Computed properties of Sr2ScAgO4 (P4/mmm)

This crystal was derived from Ba2ScAgO4 (P4/mmm; itself a constructed crystal) by replacing Ba by Sr.

VASP relaxed the cell in HSE06, with PBE PAW potentials (O, Sc_sv, Sr_sv, Ag), a 520 eV cutoff, Gaussian smearing of 0.02 eV, 25% exact exchange screened at 0.2 1/Å, and energies, forces and stresses corrected to twice the k-points along each axis by r2SCAN's change. A copy was also relaxed with r2SCAN (VASP).

Computing times, on virtual CPUs of a shared Intel Xeon server
Method | k-points | One run
HSE06 (VASP) | 4×4×2 | not given
r2SCAN (VASP) | 6×6×3 | not given
MS2 (GPAW) | 6×6×3 | 5.3 min on 4 CPUs
TASK (VASP) | 6×6×3 | not given
CAM-B3LYP (VASP) | 3×3×2 | not given
HSE06+BSE (VASP) | 6×6×3 | not given
One run is the wall time to compute the 8-atom cell from scratch, at fixed geometry with those k-points, plus any analysis of its bands, orbitals and charges, which differs between methods. Semilocal runs correct the energies, forces and stresses of HSE06 (VASP) for a coarse k-mesh, and a single run's time leaves them out. The time of a method with +BSE in its name includes its semilocal bands and screening, but not the run whose gap it borrows.

A machine-learned potential finds that this structure, once disturbed, distorts and gains at least 10 meV per atom. The HSE06 k-mesh is coarse, which can put its gap about 0.05 eV off.

The crystal is tetragonal (P4/mmm). Its primitive cell in POSCAR format:
Sr2ScAgO4
1.0
4.02 0 0
0 4.02 0
0 0 8.3891
O Sc Ag Sr
4 1 1 2
Direct
0 0.5 0.5
0.5 0 0.5
0 0 0.2398
0 0 0.7602
0 0 0.5
0 0 0
0.5 0.5 0.2941
0.5 0.5 0.7059

Property | Method and value
Band gap (eV) | HSE06 gives 3.23, r2SCAN gives 2.26
Formation energy (eV/atom) | HSE06 gives −2.562, r2SCAN gives −2.717
Volume per atom (Å³) | HSE06 gives 16.95, r2SCAN gives 16.92

In HSE06 the gap is indirect; the valence edge is mainly O p; the conduction edge is mainly Ag p, O p and Sr d. CAM-B3LYP typically makes a semiconductor's gap 2.5 eV too wide. The hybrid CAM-B3LYP in the program VASP disagrees on the band gap, giving 6.34 eV. TASK in the program GPAW has no result, as it didn't converge within the allowed steps. Excitons were added by the Bethe-Salpeter equation (HSE06+BSE, in VASP), on r2SCAN bands moved rigidly to the gap of HSE06. In tests, such excitons' binding energies lay 10 to 90% above those of published calculations. The ions are held still. In a polar crystal their screening weakens the real binding, at times severalfold if it is well under 1 eV. In HSE06+BSE, the lowest direct exciton's binding energy is 0.71 eV. The binding energy counts from the smallest direct gap, and that exciton is dark or weak.

At 0 K, PBEsol in the program Quantum ESPRESSO finds no imaginary vibration at the zone centre, though the machine-learned potential MACE-MPA-0+D3(BJ) finds it unstable, with imaginary vibration in a supercell of 32 atoms (down to 136i cm⁻¹).